Relaxed structures from a DFT study of these cases:
- MoO2Cl2 adsorbed on a full inhibitor layer of 3-hexyne (bound by hexyne + H* → C6H11*; 2.7 per nm²) on amorphous MoO3 with 4.1 OH per nm² (a model of molybdenum's native oxide)
- the reaction O-H* + MoO2Cl2 → O-MoO2Cl* + HCl at a full inhibitor layer of 3-hexyne (bound by hexyne + H* → C6H11*; 2.7 per nm²) on amorphous MoO3 with 4.1 OH per nm² (a model of molybdenum's native oxide)
- the reaction O-[C6H11]* + MoO2Cl2 → O-MoOCl2(O[C6H11])* at a full inhibitor layer of 3-hexyne (bound by hexyne + H* → C6H11*; 2.7 per nm²) on amorphous MoO3 with 4.1 OH per nm² (a model of molybdenum's native oxide)
- MoO2Cl2 adsorbed on a full inhibitor layer of 3-hexyne (bound by hexyne + H* → C6H11*; 2.7 per nm²), less one molecule per cell, on amorphous MoO3 with 4.1 OH per nm² (a model of molybdenum's native oxide)
- the reaction O-H* + MoO2Cl2 → O-MoO2Cl* + HCl at a full inhibitor layer of 3-hexyne (bound by hexyne + H* → C6H11*; 2.7 per nm²), less one molecule per cell, on amorphous MoO3 with 4.1 OH per nm² (a model of molybdenum's native oxide)
- the reaction O-[C6H11]* + MoO2Cl2 → O-MoO2Cl* + [C6H11]Cl at a full inhibitor layer of 3-hexyne (bound by hexyne + H* → C6H11*; 2.7 per nm²), less one molecule per cell, on amorphous MoO3 with 4.1 OH per nm² (a model of molybdenum's native oxide)

They can include metastable forms and reference structures, such as a clean host or a free molecule. Learned potentials proposed many of the starting structures, and made any amorphous part.

A slab (C24Cl2H46Mo25O77), relaxed in r2SCAN+rVV10 with the first 43 atoms held:
174
Lattice="13 0 0 -6.5 11.2583 0 0 0 30" pbc="T T F"
O -2.151 4.494 6
O -0.95 9.185 7.229
O 8.567 1.091 7.396
Mo -2.117 4.834 7.626
O -1.539 6.527 7.747
O 6.435 5.624 7.984
O 9.152 5.327 8.115
O -0.499 4.087 8.322
O 10.257 3.019 8.43
O 5.813 8.746 8.506
O 2.169 2.164 8.592
O 3.189 4.625 8.637
Mo -1.074 8.255 8.609
O 0.763 7.199 8.722
Mo 8.963 1.84 8.828
O 2.924 8.847 8.979
O 7.749 3.328 9.081
Mo 7.602 5.463 9.164
O -2.623 8.65 9.317
O 4.824 2.537 9.488
Mo 2.947 3.269 9.6
O 0.022 9.267 9.84
O 9.829 0.616 9.915
O -0.38 1.605 9.937
O 7.693 7.056 9.885
Mo 1.635 8.255 9.87
Mo -0.291 3.282 9.985
O -5.095 9.765 10.029
O 7.378 1.193 10.089
Mo 6.277 8.704 10.109
O -2.503 11.09 10.23
Mo 6.331 2.698 10.397
O 1.331 3.843 10.587
O 6.424 4.612 10.554
O -1.199 6.78 10.633
O 5.244 7.024 10.683
O 5.21 9.742 10.908
Mo -3.538 9.984 10.949
O 9.081 5.018 10.977
O -1.529 3.874 11.064
O 2.178 7.141 11.236
O 3.85 4.557 11.278
O 2.118 9.838 11.312
O 3.023 2.054 11.465
Mo 9.024 0.256 11.622
O 9.057 2.454 11.726
Mo 4.897 5.766 11.887
O -2.688 8.61 12.004
O 5.966 2.442 12.056
Mo 9.642 4.05 12.311
Mo -1.507 7.231 12.253
O 7.246 8.268 12.357
O -4.097 10.887 12.354
O 10.321 0.209 12.669
O 7.519 0.508 12.823
O 0.149 7.752 12.785
O -2.154 5.758 12.94
O 6.109 5.087 13.046
Mo 2.708 1.683 13.136
O 0.822 1.994 13.061
O 3.919 6.688 13.083
Mo 1.962 7.101 13.206
O 11.066 3.146 13.525
O 4.553 0.738 13.587
O 8.556 4.422 13.622
O 1.49 5.617 13.843
O 3.271 3.059 13.921
Mo 6.266 1.175 13.953
Mo 7.14 8.387 14.084
Mo -0.536 2.355 14.304
O -1.886 7.919 14.512
O 2.214 8.235 14.466
O 5.82 9.485 14.516
O 6.566 2.847 14.639
O 6.885 6.77 14.773
O 2.179 0.672 14.915
Mo 6.637 4.759 14.904
O -4.348 8.918 14.857
H 2.88 9.652 14.98
H -2.214 10.643 14.999
O 11.957 0.889 15.114
O 6.566 0.205 15.295
O 3.342 10.464 15.318
O 0.132 3.376 15.467
O 5.138 4.912 15.619
O -2.453 10.299 15.88
H 2.396 5.792 15.999
Mo -2.6 8.21 16.038
Mo 4.95 10.322 16.213
O 7.751 4.807 16.307
O -3.387 6.656 16.44
Mo -4.334 11.007 16.44
H -0.099 5.848 16.61
O 10.621 4.085 16.734
O -6.066 10.595 16.658
H 5.046 1.626 16.767
H 7.503 2.019 16.878
C 0.651 6.589 16.881
O 4.784 8.784 16.87
H 0.776 9.859 16.858
C 2.057 6.103 16.992
C 0.243 7.842 17.136
O -1.108 8.113 17.069
H 2.729 6.897 17.321
H 7.298 7.482 17.281
H 2.099 8.808 17.324
H 5.317 3.265 17.38
O -3.847 9.223 17.433
Mo 9.39 4.924 17.51
C 1.051 9.035 17.524
O 2.51 0.868 17.644
H -0.225 1.972 17.576
C 5.461 2.205 17.593
H 1.546 4.073 17.553
O 11.07 0.131 17.653
C 6.94 1.873 17.8
H 3.205 4.534 17.939
C 2.173 4.889 17.917
H 5.4 6.029 17.967
H 7.045 0.816 18.058
C 7.398 7.886 18.287
O 8.537 3.563 18.446
C -0.742 1.927 18.53
H 4.868 1.963 18.474
C -4.665 8.815 18.493
C 11.315 0.982 18.68
C 7.558 2.728 18.87
H 1.868 5.134 18.936
O -2.925 5.721 18.919
H 6.614 5.286 19.021
C 5.833 6.049 18.97
C 0.872 9.456 18.983
H -0.252 3.886 19.11
H -0.176 9.658 19.212
H 1.447 10.362 19.185
C 6.387 7.43 19.293
H 5.559 8.147 19.3
H -2.511 10.523 19.272
H 1.807 2.441 19.443
H 9.415 0.82 19.589
C -0.323 2.898 19.576
H 3.951 9.788 19.648
H -4.953 10.57 19.637
H 5.055 5.76 19.678
H 1.216 8.677 19.663
C -4.428 9.61 19.736
C 10.466 0.69 19.875
C -2.953 9.872 20.029
H 5.952 1.011 20.12
H -2.383 8.941 20.051
C 1.032 2.547 20.203
C 7.228 2.731 20.172
Cl -0.563 6.556 20.298
H 6.818 7.437 20.296
H -1.077 2.975 20.359
C 4.184 10.534 20.41
H 4.467 3.033 20.462
H 10.664 1.434 20.646
H -4.893 9.079 20.567
H 5.222 10.388 20.717
H 0.968 1.603 20.75
C 6.239 1.813 20.804
H 7.74 3.438 20.816
H 1.336 3.327 20.903
H -2.842 10.359 20.998
O 9.895 4.181 21.061
Mo -2.638 5.808 21.063
O 8.996 6.796 21.138
C 4.991 2.559 21.294
H 3.543 10.344 21.271
H 6.715 1.331 21.666
H 4.3 1.873 21.787
H 5.261 3.34 22.007
Cl -1.904 5.984 23.225

A slab (C24Cl2H46Mo25O77), relaxed in r2SCAN+rVV10 with the first 43 atoms held:
174
Lattice="13 0 0 -6.5 11.2583 0 0 0 30" pbc="T T F"
O -2.151 4.494 6
O -0.95 9.185 7.229
O 8.567 1.091 7.396
Mo -2.117 4.834 7.626
O -1.539 6.527 7.747
O 6.435 5.624 7.984
O 9.152 5.327 8.115
O -0.499 4.087 8.322
O 10.257 3.019 8.43
O 5.813 8.746 8.506
O 2.169 2.164 8.592
O 3.189 4.625 8.637
Mo -1.074 8.255 8.609
O 0.763 7.199 8.722
Mo 8.963 1.84 8.828
O 2.924 8.847 8.979
O 7.749 3.328 9.081
Mo 7.602 5.463 9.164
O -2.623 8.65 9.317
O 4.824 2.537 9.488
Mo 2.947 3.269 9.6
O 0.022 9.267 9.84
O 9.829 0.616 9.915
O -0.38 1.605 9.937
O 7.693 7.056 9.885
Mo 1.635 8.255 9.87
Mo -0.291 3.282 9.985
O -5.095 9.765 10.029
O 7.378 1.193 10.089
Mo 6.277 8.704 10.109
O -2.503 11.09 10.23
Mo 6.331 2.698 10.397
O 1.331 3.843 10.587
O 6.424 4.612 10.554
O -1.199 6.78 10.633
O 5.244 7.024 10.683
O 5.21 9.742 10.908
Mo -3.538 9.984 10.949
O 9.081 5.018 10.977
O -1.529 3.874 11.064
O 2.178 7.141 11.236
O 3.85 4.557 11.278
O 2.118 9.838 11.312
O 3.021 2.056 11.47
Mo 9.02 0.257 11.621
O 9.05 2.455 11.722
Mo 4.897 5.765 11.888
O -2.691 8.607 11.995
O 5.967 2.443 12.056
Mo 9.638 4.048 12.31
Mo -1.509 7.23 12.252
O 7.259 8.272 12.369
O -4.093 10.888 12.355
O 10.317 0.211 12.668
O 7.516 0.508 12.822
O 0.149 7.747 12.784
O -2.152 5.758 12.944
Mo 2.7 1.681 13.14
O 0.816 2.008 13.065
O 6.098 5.079 13.054
O 3.92 6.691 13.081
Mo 1.964 7.109 13.207
O 11.058 3.136 13.512
O 4.559 0.742 13.607
O 8.552 4.426 13.617
O 3.267 3.05 13.933
O 1.501 5.634 13.871
Mo 6.275 1.175 13.965
Mo 7.138 8.391 14.095
Mo -0.545 2.363 14.307
O -1.899 7.953 14.476
O 2.218 8.258 14.453
O 5.826 9.508 14.507
O 6.578 2.847 14.653
O 6.846 6.78 14.772
O 2.154 0.646 14.888
Mo 6.637 4.761 14.912
O -4.354 8.897 14.897
H 2.877 9.659 14.972
H -2.226 10.676 14.995
O 11.961 0.899 15.128
O 6.589 0.202 15.302
O 3.344 10.469 15.311
O 0.107 3.404 15.463
O 5.148 4.892 15.655
O -2.459 10.324 15.875
H 2.531 5.97 16.034
Mo -2.575 8.236 16.021
Mo 4.948 10.32 16.207
O 7.777 4.846 16.283
O -3.273 6.626 16.428
Mo -4.342 11.016 16.435
O 10.394 3.796 16.489
H 0.004 5.932 16.507
O -6.071 10.593 16.67
H 5.224 1.313 16.933
C 0.727 6.661 16.87
O 4.787 8.777 16.854
H 7.622 2.056 17.022
C 2.129 6.183 17.031
O -1.042 8.169 16.979
H 0.87 9.922 16.988
C 0.29 7.902 17.147
H 5.301 3.057 17.242
H 1.628 4.105 17.41
Mo 9.491 4.861 17.411
H 7.625 7.207 17.432
H -0.252 1.945 17.527
H 2.763 6.961 17.46
O -3.831 9.251 17.465
O 2.488 0.926 17.594
C 5.541 2.073 17.646
H 2.12 8.844 17.581
O 11.045 0.11 17.655
C 1.057 9.078 17.659
C 7.038 1.933 17.937
H 3.271 4.555 17.869
C 2.234 4.897 17.854
H 5.077 6.652 18.043
H 7.242 0.918 18.294
H 6.186 5.329 18.4
C 7.597 7.734 18.383
C -0.778 1.937 18.477
H 4.94 1.936 18.543
O 8.491 3.786 18.543
C -4.662 8.84 18.506
C 11.281 0.996 18.653
O -2.42 5.472 18.666
C 5.669 6.188 18.832
H 1.902 5.06 18.88
C 7.517 2.934 18.953
H -0.205 3.895 18.968
C 0.699 9.456 19.097
H -0.352 9.737 19.182
H -5.389 10.638 19.311
H -2.777 10.728 19.319
C 6.658 7.187 19.424
H 1.312 10.296 19.429
H 1.739 2.367 19.49
C -0.362 2.946 19.486
O -2.131 7.908 19.507
H 9.379 0.819 19.557
H 4.988 5.81 19.597
C -4.733 9.82 19.643
H 4.013 9.823 19.7
H 0.876 8.62 19.776
C 10.431 0.732 19.854
H 6.105 8.004 19.898
O -0.111 6.117 20.053
C -3.42 10.423 20.145
C 0.937 2.559 20.204
H -1.151 3.117 20.22
C 7.081 3.054 20.219
H 7.23 6.704 20.228
H 5.911 1.259 20.297
H 4.284 3.201 20.323
Mo -1.72 6.512 20.367
C 4.185 10.603 20.445
H -5.257 9.335 20.468
H 10.609 1.509 20.598
H 2.861 0.054 20.739
H 0.791 1.653 20.798
H 7.498 3.864 20.808
H -2.866 9.721 20.765
H 5.216 10.515 20.794
C 6.108 2.152 20.895
H 1.25 3.363 20.872
C 4.792 2.866 21.23
H 3.521 10.414 21.289
Cl 9.871 4.897 21.354
H 6.56 1.804 21.831
H 4.12 2.2 21.773
H 4.976 3.744 21.852
Cl -1.51 7.5 22.437

A slab (C24Cl2H46Mo25O77), relaxed in r2SCAN+rVV10 with the first 43 atoms held:
174
Lattice="13 0 0 -6.5 11.2583 0 0 0 30" pbc="T T F"
O -2.151 4.494 6
O -0.95 9.185 7.229
O 8.567 1.091 7.396
Mo -2.117 4.834 7.626
O -1.539 6.527 7.747
O 6.435 5.624 7.984
O 9.152 5.327 8.115
O -0.499 4.087 8.322
O 10.257 3.019 8.43
O 5.813 8.746 8.506
O 2.169 2.164 8.592
O 3.189 4.625 8.637
Mo -1.074 8.255 8.609
O 0.763 7.199 8.722
Mo 8.963 1.84 8.828
O 2.924 8.847 8.979
O 7.749 3.328 9.081
Mo 7.602 5.463 9.164
O -2.623 8.65 9.317
O 4.824 2.537 9.488
Mo 2.947 3.269 9.6
O 0.022 9.267 9.84
O 9.829 0.616 9.915
O -0.38 1.605 9.937
O 7.693 7.056 9.885
Mo 1.635 8.255 9.87
Mo -0.291 3.282 9.985
O -5.095 9.765 10.029
O 7.378 1.193 10.089
Mo 6.277 8.704 10.109
O -2.503 11.09 10.23
Mo 6.331 2.698 10.397
O 1.331 3.843 10.587
O 6.424 4.612 10.554
O -1.199 6.78 10.633
O 5.244 7.024 10.683
O 5.21 9.742 10.908
Mo -3.538 9.984 10.949
O 9.081 5.018 10.977
O -1.529 3.874 11.064
O 2.178 7.141 11.236
O 3.85 4.557 11.278
O 2.118 9.838 11.312
O 3.042 2.052 11.457
Mo 9.024 0.257 11.621
O 9.063 2.451 11.727
Mo 4.897 5.764 11.887
O -2.701 8.603 11.999
O 5.97 2.436 12.055
Mo 9.642 4.05 12.31
Mo -1.509 7.233 12.252
O 7.181 8.263 12.383
O -4.094 10.887 12.354
O 10.321 0.207 12.668
O 7.523 0.502 12.83
O 0.146 7.764 12.784
O -2.153 5.761 12.94
O 0.836 2.009 13.01
Mo 2.721 1.683 13.127
O 6.085 5.058 13.063
O 3.922 6.694 13.077
Mo 1.963 7.128 13.204
O 11.081 3.169 13.527
O 4.555 0.732 13.599
O 8.553 4.419 13.617
O 3.278 3.062 13.912
O 1.496 5.649 13.854
Mo 6.274 1.158 13.97
Mo 7.082 8.376 14.112
Mo -0.503 2.37 14.266
O 2.232 8.277 14.447
O -1.905 7.925 14.494
O 5.777 9.478 14.579
O 6.567 2.826 14.651
O 6.817 6.755 14.796
O 2.154 0.686 14.9
Mo 6.607 4.744 14.912
O -4.389 8.89 14.855
H 2.866 9.731 14.996
H -2.247 10.657 14.965
O 11.988 0.895 15.058
O 6.572 0.186 15.31
O 3.317 10.542 15.346
O 0.197 3.368 15.43
O 5.135 4.842 15.684
O -2.486 10.305 15.843
H 2.347 5.755 15.982
Mo -2.62 8.218 16.02
Mo 4.93 10.425 16.237
O 7.781 4.793 16.276
O -3.358 6.647 16.445
Mo -4.342 11.03 16.433
H -0.146 5.884 16.528
O -2.162 4.182 16.696
O -6.074 10.646 16.68
C 0.61 6.61 16.825
H 5.596 2.199 17.044
C 2.005 6.104 16.961
O -1.119 8.163 17.044
O 4.737 8.931 16.981
C 0.222 7.863 17.107
H 0.692 9.916 17.061
H 7.315 7.421 17.213
H 2.075 8.849 17.207
H 2.682 6.9 17.273
Mo 9.446 4.825 17.371
O -3.87 9.227 17.41
O 11.103 0.319 17.623
H 5.327 0.548 17.611
O 2.545 0.888 17.626
H 1.425 4.119 17.601
C 1.056 9.015 17.561
H 7.752 1.012 17.726
H -0.126 2.091 17.711
H 4.886 6.74 17.832
C 5.659 1.542 17.914
H 3.112 4.52 17.931
C 2.094 4.918 17.924
O 8.687 3.217 18.034
C 7.395 7.826 18.218
H 5.95 5.411 18.279
C -4.693 8.772 18.446
C 7.088 1.481 18.456
C 11.405 1.035 18.738
H 4.961 1.92 18.661
C -0.615 1.951 18.672
C 5.442 6.301 18.659
C 7.637 2.838 18.787
H 1.823 5.208 18.942
O 9.77 5.539 18.945
C 1.056 9.205 19.077
C 6.428 7.306 19.243
H 1.681 10.057 19.347
H -2.53 10.395 19.32
H 7.103 0.857 19.355
H 2.002 2.479 19.418
H 4.725 5.976 19.415
H -0.133 3.823 19.489
H 0.048 9.382 19.457
H 9.522 0.721 19.626
H 1.451 8.322 19.581
H 4.207 9.752 19.557
C 7.161 3.657 19.749
H 5.871 8.143 19.674
C -4.476 9.515 19.725
H -4.991 10.484 19.653
C -0.124 2.776 19.809
H 7.607 4.642 19.847
C 10.574 0.635 19.914
Cl -0.78 6.472 20.084
H 6.979 6.859 20.078
H -2.455 8.808 20.094
C -3.005 9.75 20.061
C 1.3 2.419 20.25
C 4.375 10.464 20.368
H 5.184 3.802 20.492
H -4.963 8.953 20.524
H 1.34 1.403 20.647
H 10.729 1.345 20.724
H 5.92 2.232 20.746
H -0.798 2.703 20.662
H 5.415 10.374 20.688
C 6.128 3.305 20.758
H 1.629 3.104 21.033
O 9.962 3.859 20.979
Mo -2.672 5.508 21.049
H -2.914 10.231 21.035
H 3.734 10.18 21.204
O 8.924 6.402 21.338
C 6.545 3.755 22.16
H 6.73 4.831 22.182
H 7.466 3.257 22.466
H 5.767 3.525 22.887
Cl -1.681 5.596 23.11

A slab (C24H46Mo24O75), relaxed in r2SCAN+rVV10 with the first 43 atoms held:
169
Lattice="13 0 0 -6.5 11.2583 0 0 0 30" pbc="T T F"
O -2.151 4.494 6
O -0.95 9.185 7.229
O 8.567 1.091 7.396
Mo -2.117 4.834 7.626
O -1.539 6.527 7.747
O 6.435 5.624 7.984
O 9.152 5.327 8.115
O -0.499 4.087 8.322
O 10.257 3.019 8.43
O 5.813 8.746 8.506
O 2.169 2.164 8.592
O 3.189 4.625 8.637
Mo -1.074 8.255 8.609
O 0.763 7.199 8.722
Mo 8.963 1.84 8.828
O 2.924 8.847 8.979
O 7.749 3.328 9.081
Mo 7.602 5.463 9.164
O -2.623 8.65 9.317
O 4.824 2.537 9.488
Mo 2.947 3.269 9.6
O 0.022 9.267 9.84
O 9.829 0.616 9.915
O -0.38 1.605 9.937
O 7.693 7.056 9.885
Mo 1.635 8.255 9.87
Mo -0.291 3.282 9.985
O -5.095 9.765 10.029
O 7.378 1.193 10.089
Mo 6.277 8.704 10.109
O -2.503 11.09 10.23
Mo 6.331 2.698 10.397
O 1.331 3.843 10.587
O 6.424 4.612 10.554
O -1.199 6.78 10.633
O 5.244 7.024 10.683
O 5.21 9.742 10.908
Mo -3.538 9.984 10.949
O 9.081 5.018 10.977
O -1.529 3.874 11.064
O 2.178 7.141 11.236
O 3.85 4.557 11.278
O 2.118 9.838 11.312
O 3.037 2.048 11.462
Mo 9.019 0.258 11.625
O 9.061 2.453 11.731
Mo 4.897 5.766 11.885
O -2.708 8.596 11.984
O 5.969 2.437 12.055
Mo 9.646 4.051 12.312
Mo -1.505 7.238 12.252
O 7.199 8.255 12.352
O -4.086 10.88 12.364
O 10.321 0.207 12.667
O 7.524 0.508 12.848
O 0.159 7.758 12.77
O -2.152 5.772 12.949
O 0.817 1.942 13.002
Mo 2.71 1.675 13.13
O 6.104 5.087 13.054
O 3.921 6.692 13.078
Mo 1.96 7.11 13.203
O 11.095 3.158 13.513
O 4.551 0.749 13.618
O 8.567 4.42 13.627
O 1.493 5.626 13.843
O 3.235 3.067 13.911
Mo 6.272 1.177 13.983
Mo 7.102 8.395 14.077
Mo -0.511 2.33 14.264
O -1.858 8.019 14.438
O 2.219 8.246 14.463
O 5.791 9.505 14.52
O 6.544 2.855 14.648
O 6.839 6.788 14.79
O -4.375 8.949 14.802
O 2.146 0.711 14.945
Mo 6.595 4.772 14.916
H 2.857 9.657 14.965
H -2.257 10.716 14.991
O 11.942 0.89 15.099
O 6.566 0.225 15.339
O 3.313 10.467 15.323
O 0.236 3.323 15.403
O 5.113 4.893 15.667
O -2.494 10.339 15.861
H 2.396 5.824 16.002
Mo -2.628 8.244 15.951
O -3.461 6.712 16.232
Mo 4.927 10.341 16.204
O 7.738 4.811 16.291
O -2.038 4.387 16.401
H -0.098 5.833 16.492
Mo -4.361 11.04 16.465
O -6.091 10.622 16.683
C 0.614 6.576 16.846
O 4.78 8.813 16.891
C 2.033 6.139 16.985
O -1.175 8.072 17.034
H 1.907 8.994 17.148
H 5.899 2.459 17.171
Mo 9.549 4.847 17.202
C 0.168 7.801 17.16
H 2.673 6.963 17.309
H 7.26 7.485 17.313
H -0.63 2.302 17.433
O -3.869 9.23 17.39
H 0.427 9.881 17.438
O 11.042 0.166 17.638
H 7.907 0.972 17.601
H 1.569 4.107 17.575
H 5.415 0.845 17.697
O 2.503 0.876 17.689
C 0.958 8.959 17.688
O 8.952 3.152 17.825
C 2.178 4.941 17.927
C 5.928 1.758 18.007
H 3.217 4.609 17.955
H 6.151 5.34 18.348
H 4.983 6.657 18.262
C 7.496 7.798 18.326
C 7.372 1.459 18.42
C -0.981 2.118 18.443
C -4.555 8.72 18.491
C 11.312 0.999 18.666
O -3.056 5.601 18.675
H 5.367 2.203 18.831
C 8.124 2.702 18.8
H 1.865 5.193 18.944
C 5.691 6.149 18.919
H -0.471 4.082 19.023
C 1.221 8.873 19.192
H -2.036 9.734 19.194
H 7.365 0.763 19.265
C 6.742 7.124 19.438
H 1.782 7.969 19.434
H 1.495 2.557 19.536
C -0.611 3.107 19.498
H 4.539 9.64 19.543
H 1.806 9.733 19.526
H 5.132 5.699 19.742
H 0.287 8.853 19.756
C -4.084 9.315 19.777
H -4.358 10.378 19.794
H 9.68 0.457 19.902
H -2.265 8.135 19.913
C 10.773 0.497 19.967
C 8.015 3.361 19.967
C -2.572 9.182 19.968
H 8.588 4.277 20.087
H 7.452 6.591 20.084
H 6.261 7.874 20.075
C 0.673 2.706 20.237
H -1.429 3.228 20.215
C 4.821 10.368 20.306
H 5.912 10.387 20.359
H -4.619 8.833 20.597
H 11.018 1.213 20.752
H 0.526 1.769 20.779
H 6.659 2.003 20.913
H -2.273 9.584 20.938
H 0.962 3.476 20.955
C 7.198 2.926 21.135
H 6.434 3.687 21.337
H 4.435 10.021 21.266
H 8.786 1.948 22.248
C 8.048 2.738 22.395
H 8.589 3.654 22.64
H 7.428 2.472 23.252

A slab (C24H46Mo24O75), relaxed in r2SCAN+rVV10 with the first 43 atoms held:
169
Lattice="13 0 0 -6.5 11.2583 0 0 0 30" pbc="T T F"
O -2.151 4.494 6
O -0.95 9.185 7.229
O 8.567 1.091 7.396
Mo -2.117 4.834 7.626
O -1.539 6.527 7.747
O 6.435 5.624 7.984
O 9.152 5.327 8.115
O -0.499 4.087 8.322
O 10.257 3.019 8.43
O 5.813 8.746 8.506
O 2.169 2.164 8.592
O 3.189 4.625 8.637
Mo -1.074 8.255 8.609
O 0.763 7.199 8.722
Mo 8.963 1.84 8.828
O 2.924 8.847 8.979
O 7.749 3.328 9.081
Mo 7.602 5.463 9.164
O -2.623 8.65 9.317
O 4.824 2.537 9.488
Mo 2.947 3.269 9.6
O 0.022 9.267 9.84
O 9.829 0.616 9.915
O -0.38 1.605 9.937
O 7.693 7.056 9.885
Mo 1.635 8.255 9.87
Mo -0.291 3.282 9.985
O -5.095 9.765 10.029
O 7.378 1.193 10.089
Mo 6.277 8.704 10.109
O -2.503 11.09 10.23
Mo 6.331 2.698 10.397
O 1.331 3.843 10.587
O 6.424 4.612 10.554
O -1.199 6.78 10.633
O 5.244 7.024 10.683
O 5.21 9.742 10.908
Mo -3.538 9.984 10.949
O 9.081 5.018 10.977
O -1.529 3.874 11.064
O 2.178 7.141 11.236
O 3.85 4.557 11.278
O 2.118 9.838 11.312
O 3.019 2.054 11.483
Mo 9.015 0.259 11.621
O 9.051 2.455 11.727
Mo 4.899 5.765 11.888
O -2.705 8.596 11.977
O 5.964 2.438 12.054
Mo 9.64 4.051 12.312
Mo -1.502 7.237 12.251
O 7.22 8.245 12.339
O -4.088 10.883 12.365
O 10.313 0.213 12.666
O 7.513 0.505 12.837
O 0.166 7.75 12.757
O -2.15 5.769 12.95
O 0.813 1.969 13.072
O 6.106 5.098 13.054
O 3.916 6.69 13.082
Mo 2.702 1.673 13.151
Mo 1.961 7.086 13.203
O 11.073 3.139 13.515
O 4.548 0.744 13.626
O 8.557 4.423 13.62
O 1.478 5.596 13.815
O 3.249 3.054 13.938
Mo 6.271 1.173 13.978
Mo 7.124 8.391 14.063
Mo -0.545 2.341 14.311
O -1.825 8.036 14.404
O 2.198 8.209 14.482
O 5.811 9.507 14.488
O 6.563 2.848 14.649
O 6.86 6.791 14.784
O -4.35 8.946 14.785
Mo 6.627 4.764 14.925
O 2.152 0.692 14.975
H 2.848 9.622 14.955
H -2.242 10.706 15.015
O 11.936 0.879 15.125
O 6.575 0.216 15.329
O 3.316 10.434 15.294
O 0.123 3.365 15.472
O 5.13 4.896 15.654
Mo -2.59 8.228 15.923
O -2.478 10.316 15.879
H 2.301 5.583 15.995
O -3.397 6.664 16.164
Mo 4.926 10.295 16.178
O 7.742 4.829 16.298
H -0.167 5.746 16.537
Mo -4.363 10.987 16.472
O 10.496 3.896 16.559
O -6.092 10.562 16.684
C 0.585 6.47 16.842
O 4.781 8.751 16.828
H 7.874 2.276 16.993
C 1.984 5.969 16.968
O -1.134 8.046 16.993
H 5.458 1.527 17.061
C 0.2 7.726 17.107
H 2.031 8.763 17.118
H 2.672 6.776 17.23
H 0.618 9.797 17.157
H 7.333 7.322 17.321
Mo 9.538 4.994 17.408
O -3.868 9.147 17.37
H -0.665 2.235 17.523
O 11.031 0.085 17.635
H 5.603 3.204 17.608
C 1.041 8.875 17.564
O 2.496 0.794 17.723
H 1.457 3.992 17.679
C 5.873 2.172 17.836
C 7.393 2.003 17.935
H 3.127 4.457 18.012
C 2.098 4.823 17.977
H 7.635 0.949 18.105
H 6.001 5.373 18.246
C 7.579 7.64 18.332
H 4.939 6.762 18.449
C -1.01 2.007 18.526
O -2.432 5.848 18.457
C -4.517 8.613 18.478
C 11.291 0.874 18.7
O 8.63 3.972 18.693
H 5.388 1.907 18.777
C 7.972 2.837 19.044
H 1.808 5.143 18.981
C 5.668 6.131 18.959
C 1.167 8.96 19.086
H -2.092 9.88 19.133
H -0.519 3.948 19.195
H 1.785 9.814 19.369
C 6.851 6.954 19.457
H 1.634 8.056 19.483
H 4.58 9.474 19.464
H 1.48 2.428 19.59
C -0.634 2.948 19.621
H 0.192 9.072 19.561
H 5.171 5.618 19.783
H -2.145 8.257 19.831
C -4.074 9.251 19.754
H -4.447 10.284 19.774
H 9.664 0.25 19.899
C -2.552 9.266 19.91
C 10.755 0.307 19.976
H 7.545 6.296 19.998
H 6.863 0.692 20.165
H 6.505 7.691 20.188
C 0.67 2.53 20.314
C 4.829 10.176 20.263
H 5.919 10.218 20.339
C 7.858 2.576 20.356
H -1.438 3.019 20.36
H -4.54 8.724 20.587
H 10.977 0.993 20.793
H 0.548 1.565 20.811
C 7.166 1.393 20.946
H -2.273 9.684 20.878
H 8.291 3.297 21.045
H 0.965 3.269 21.062
H 5.199 2.296 21.162
H 4.433 9.779 21.199
H 7.866 0.85 21.595
C 5.944 1.793 21.78
H 5.478 0.916 22.235
H 6.228 2.477 22.582
